Relaxed structures from a DFT study of CH2OH adsorbed on Al-terminated θ-CuAl2(001)

They can include metastable forms and reference structures, such as a clean host or a free molecule. Learned potentials proposed many of the starting structures, and made any amorphous part.

A slab (Al64CCu24H3O), relaxed in rev-vdW-DF2 with the first 48 atoms held:
93
Lattice="12.0884 0 0 0 12.0884 0 0 0 22.5" pbc="T T F"
Al 3.979 0.957 6
Al 10.023 0.957 6
Al 0.957 2.065 6
Al 7.001 2.065 6
Al 5.088 3.979 6
Al 11.132 3.979 6
Al 2.065 5.088 6
Al 8.11 5.088 6
Al 3.979 7.001 6
Al 10.023 7.001 6
Al 0.957 8.11 6
Al 7.001 8.11 6
Al 5.088 10.023 6
Al 11.132 10.023 6
Al 2.065 11.132 6
Al 8.11 11.132 6
Cu 0 0 7.218
Cu 6.044 0 7.218
Cu 3.022 3.022 7.218
Cu 9.066 3.022 7.218
Cu 0 6.044 7.218
Cu 6.044 6.044 7.218
Cu 3.022 9.066 7.218
Cu 9.066 9.066 7.218
Al 2.065 0.957 8.435
Al 8.11 0.957 8.435
Al 5.088 2.065 8.435
Al 11.132 2.065 8.435
Al 0.957 3.979 8.435
Al 7.001 3.979 8.435
Al 3.979 5.088 8.435
Al 10.023 5.088 8.435
Al 2.065 7.001 8.435
Al 8.11 7.001 8.435
Al 5.088 8.11 8.435
Al 11.132 8.11 8.435
Al 0.957 10.023 8.435
Al 7.001 10.023 8.435
Al 3.979 11.132 8.435
Al 10.023 11.132 8.435
Cu 0 0 9.653
Cu 6.044 0 9.653
Cu 3.022 3.022 9.653
Cu 9.066 3.022 9.653
Cu 0 6.044 9.653
Cu 6.044 6.044 9.653
Cu 3.022 9.066 9.653
Cu 9.066 9.066 9.653
Al 3.972 0.948 10.837
Al 10.003 0.957 10.786
Al 0.94 2.062 10.825
Al 5.114 3.948 10.772
Al 11.13 3.956 10.82
Al 2.082 5.075 10.83
Al 8.116 5.093 10.815
Al 3.967 6.974 10.813
Al 10.013 6.993 10.808
Al 0.935 8.12 10.819
Al 6.999 8.13 10.813
Al 5.1 10.01 10.799
Al 2.066 11.137 10.816
Al 8.112 11.166 10.789
Al 7.002 2.04 10.888
Al 11.121 10.033 10.858
Cu 6.022 0.015 12.097
Cu 3.021 2.985 12.149
Cu 0.01 6.029 12.125
Cu 6.054 6.082 12.109
Cu 3.008 9.03 12.114
Cu 9.07 9.104 12.132
Cu 12.049 12.081 12.145
Cu 9.02 3.002 12.153
Al 6.877 3.961 13.026
Al 9.792 11.367 13.047
Al 2.093 0.87 13.094
Al 11.09 2.063 13.132
Al 0.887 3.904 13.09
Al 4.037 5.036 13.135
Al 9.998 5.107 13.102
Al 2.154 6.89 13.077
Al 8.166 6.986 13.089
Al 11.155 8.122 13.11
Al 5.13 8.171 13.086
Al 0.922 9.975 13.11
Al 6.977 10.044 13.097
Al 3.957 11.084 13.098
Al 5.047 2.054 13.239
Al 7.863 1.109 13.477
O 5.404 1.547 15.105
C 6.892 1.285 15.29
H 4.897 0.752 15.378
H 6.956 0.337 15.847
H 7.236 2.094 15.95

A slab (Al64CCu24H3O), relaxed in rev-vdW-DF2 with the first 48 atoms held:
93
Lattice="12.0884 0 0 0 12.0884 0 0 0 22.5" pbc="T T F"
Al 3.979 0.957 6
Al 10.023 0.957 6
Al 0.957 2.065 6
Al 7.001 2.065 6
Al 5.088 3.979 6
Al 11.132 3.979 6
Al 2.065 5.088 6
Al 8.11 5.088 6
Al 3.979 7.001 6
Al 10.023 7.001 6
Al 0.957 8.11 6
Al 7.001 8.11 6
Al 5.088 10.023 6
Al 11.132 10.023 6
Al 2.065 11.132 6
Al 8.11 11.132 6
Cu 0 0 7.218
Cu 6.044 0 7.218
Cu 3.022 3.022 7.218
Cu 9.066 3.022 7.218
Cu 0 6.044 7.218
Cu 6.044 6.044 7.218
Cu 3.022 9.066 7.218
Cu 9.066 9.066 7.218
Al 2.065 0.957 8.435
Al 8.11 0.957 8.435
Al 5.088 2.065 8.435
Al 11.132 2.065 8.435
Al 0.957 3.979 8.435
Al 7.001 3.979 8.435
Al 3.979 5.088 8.435
Al 10.023 5.088 8.435
Al 2.065 7.001 8.435
Al 8.11 7.001 8.435
Al 5.088 8.11 8.435
Al 11.132 8.11 8.435
Al 0.957 10.023 8.435
Al 7.001 10.023 8.435
Al 3.979 11.132 8.435
Al 10.023 11.132 8.435
Cu 0 0 9.653
Cu 6.044 0 9.653
Cu 3.022 3.022 9.653
Cu 9.066 3.022 9.653
Cu 0 6.044 9.653
Cu 6.044 6.044 9.653
Cu 3.022 9.066 9.653
Cu 9.066 9.066 9.653
Al 3.993 0.936 10.832
Al 10.006 0.948 10.807
Al 0.947 2.083 10.819
Al 7.005 2.075 10.829
Al 5.109 3.975 10.812
Al 2.077 5.099 10.811
Al 8.111 5.112 10.8
Al 3.979 6.999 10.828
Al 9.997 6.995 10.799
Al 0.944 8.105 10.814
Al 5.114 10.012 10.768
Al 11.155 10.004 10.789
Al 2.095 11.141 10.813
Al 11.126 3.981 10.851
Al 7.013 8.137 10.851
Al 8.105 11.124 10.851
Cu 0.039 0.008 12.113
Cu 3.033 3.008 12.124
Cu 9.067 3.061 12.144
Cu 12.06 6.033 12.13
Cu 2.993 9.054 12.112
Cu 9.065 9.09 12.091
Cu 6.062 6.102 12.151
Cu 6.083 12.077 12.162
Al 5.167 8.3 12.993
Al 2.178 0.862 13.076
Al 8.194 0.936 13.099
Al 5.148 2.124 13.094
Al 11.162 2.086 13.111
Al 0.932 3.94 13.103
Al 6.982 4.011 13.119
Al 3.964 5.108 13.103
Al 9.835 5.278 13.069
Al 2.086 6.939 13.094
Al 11.121 8.123 13.102
Al 0.902 9.974 13.084
Al 4.036 11.069 13.143
Al 10.06 11.165 13.066
Al 8.025 7.204 13.341
Al 7.143 10.162 13.385
O 7.771 8.016 15.128
C 7.625 9.512 15.276
H 8.592 9.887 15.646
H 8.286 7.637 15.867
H 6.85 9.669 16.041

A slab (Al64CCu24H3O), relaxed in rev-vdW-DF2 with the first 48 atoms held:
93
Lattice="12.0884 0 0 0 12.0884 0 0 0 22.5" pbc="T T F"
Al 3.979 0.957 6
Al 10.023 0.957 6
Al 0.957 2.065 6
Al 7.001 2.065 6
Al 5.088 3.979 6
Al 11.132 3.979 6
Al 2.065 5.088 6
Al 8.11 5.088 6
Al 3.979 7.001 6
Al 10.023 7.001 6
Al 0.957 8.11 6
Al 7.001 8.11 6
Al 5.088 10.023 6
Al 11.132 10.023 6
Al 2.065 11.132 6
Al 8.11 11.132 6
Cu 0 0 7.218
Cu 6.044 0 7.218
Cu 3.022 3.022 7.218
Cu 9.066 3.022 7.218
Cu 0 6.044 7.218
Cu 6.044 6.044 7.218
Cu 3.022 9.066 7.218
Cu 9.066 9.066 7.218
Al 2.065 0.957 8.435
Al 8.11 0.957 8.435
Al 5.088 2.065 8.435
Al 11.132 2.065 8.435
Al 0.957 3.979 8.435
Al 7.001 3.979 8.435
Al 3.979 5.088 8.435
Al 10.023 5.088 8.435
Al 2.065 7.001 8.435
Al 8.11 7.001 8.435
Al 5.088 8.11 8.435
Al 11.132 8.11 8.435
Al 0.957 10.023 8.435
Al 7.001 10.023 8.435
Al 3.979 11.132 8.435
Al 10.023 11.132 8.435
Cu 0 0 9.653
Cu 6.044 0 9.653
Cu 3.022 3.022 9.653
Cu 9.066 3.022 9.653
Cu 0 6.044 9.653
Cu 6.044 6.044 9.653
Cu 3.022 9.066 9.653
Cu 9.066 9.066 9.653
Al 3.955 0.956 10.818
Al 0.956 2.087 10.785
Al 6.994 2.072 10.811
Al 5.096 3.968 10.811
Al 11.163 3.975 10.787
Al 8.132 5.087 10.812
Al 3.947 6.978 10.773
Al 10.011 6.986 10.799
Al 0.946 8.121 10.828
Al 6.974 8.12 10.815
Al 5.073 10.004 10.832
Al 11.136 10.025 10.81
Al 2.061 11.146 10.827
Al 8.119 11.149 10.821
Al 10.03 0.963 10.854
Al 2.041 5.087 10.886
Cu 12.08 0.046 12.142
Cu 9.1 3.012 12.13
Cu 6.085 6.033 12.106
Cu 0.015 6.066 12.101
Cu 9.031 9.073 12.118
Cu 6.029 12.074 12.127
Cu 3 3.071 12.152
Cu 2.981 9.065 12.155
Al 11.357 2.293 13.045
Al 3.963 5.215 13.013
Al 8.128 0.922 13.108
Al 2.064 1.001 13.129
Al 5.106 2.091 13.1
Al 6.987 3.921 13.09
Al 10.05 5.096 13.102
Al 8.178 6.945 13.082
Al 5.024 8.038 13.145
Al 11.105 8.137 13.087
Al 6.883 9.923 13.075
Al 0.867 10.007 13.093
Al 3.902 11.202 13.09
Al 9.986 11.157 13.113
Al 2.025 7.046 13.241
Al 1.094 4.214 13.471
O 1.504 6.622 15.097
C 1.338 5.137 15.301
H 2.22 4.782 15.856
H 0.443 5.026 15.933
H 1.921 7.046 15.872

A slab (Al64CCu24H3O), relaxed in rev-vdW-DF2 with the first 48 atoms held:
93
Lattice="12.0884 0 0 0 12.0884 0 0 0 22.5" pbc="T T F"
Al 3.979 0.957 6
Al 10.023 0.957 6
Al 0.957 2.065 6
Al 7.001 2.065 6
Al 5.088 3.979 6
Al 11.132 3.979 6
Al 2.065 5.088 6
Al 8.11 5.088 6
Al 3.979 7.001 6
Al 10.023 7.001 6
Al 0.957 8.11 6
Al 7.001 8.11 6
Al 5.088 10.023 6
Al 11.132 10.023 6
Al 2.065 11.132 6
Al 8.11 11.132 6
Cu 0 0 7.218
Cu 6.044 0 7.218
Cu 3.022 3.022 7.218
Cu 9.066 3.022 7.218
Cu 0 6.044 7.218
Cu 6.044 6.044 7.218
Cu 3.022 9.066 7.218
Cu 9.066 9.066 7.218
Al 2.065 0.957 8.435
Al 8.11 0.957 8.435
Al 5.088 2.065 8.435
Al 11.132 2.065 8.435
Al 0.957 3.979 8.435
Al 7.001 3.979 8.435
Al 3.979 5.088 8.435
Al 10.023 5.088 8.435
Al 2.065 7.001 8.435
Al 8.11 7.001 8.435
Al 5.088 8.11 8.435
Al 11.132 8.11 8.435
Al 0.957 10.023 8.435
Al 7.001 10.023 8.435
Al 3.979 11.132 8.435
Al 10.023 11.132 8.435
Cu 0 0 9.653
Cu 6.044 0 9.653
Cu 3.022 3.022 9.653
Cu 9.066 3.022 9.653
Cu 0 6.044 9.653
Cu 6.044 6.044 9.653
Cu 3.022 9.066 9.653
Cu 9.066 9.066 9.653
Al 3.959 0.971 10.832
Al 10.021 0.957 10.828
Al 0.946 2.091 10.768
Al 6.997 2.087 10.812
Al 5.097 3.983 10.829
Al 11.159 3.99 10.85
Al 8.134 5.089 10.799
Al 3.969 6.983 10.807
Al 10.018 6.974 10.799
Al 0.937 8.132 10.789
Al 5.105 10.013 10.82
Al 11.127 10.011 10.814
Al 8.121 11.144 10.811
Al 2.075 11.161 10.813
Al 2.058 5.083 10.851
Al 7.003 8.104 10.851
Cu 6.03 0.011 12.124
Cu 9.124 3.039 12.15
Cu 0.023 6.042 12.091
Cu 6.082 6.045 12.144
Cu 9.055 9.037 12.13
Cu 3.03 9.105 12.113
Cu 12.076 12.059 12.112
Cu 3.011 3.061 12.162
Al 11.322 2.145 12.992
Al 8.13 0.941 13.102
Al 2.002 1.013 13.144
Al 5.148 2.127 13.093
Al 7.035 3.961 13.119
Al 3.958 5.171 13.099
Al 8.3 6.811 13.069
Al 2.098 7.037 13.065
Al 5.108 8.14 13.11
Al 11.145 8.099 13.102
Al 0.907 9.968 13.084
Al 6.963 9.998 13.103
Al 3.884 11.244 13.076
Al 9.962 11.151 13.094
Al 10.226 5.001 13.339
Al 1.097 4.122 13.383
O 11.037 4.737 15.125
C 0.446 4.6 15.274
H 0.814 5.569 15.645
H 10.656 5.247 15.865
H 0.608 3.825 16.039
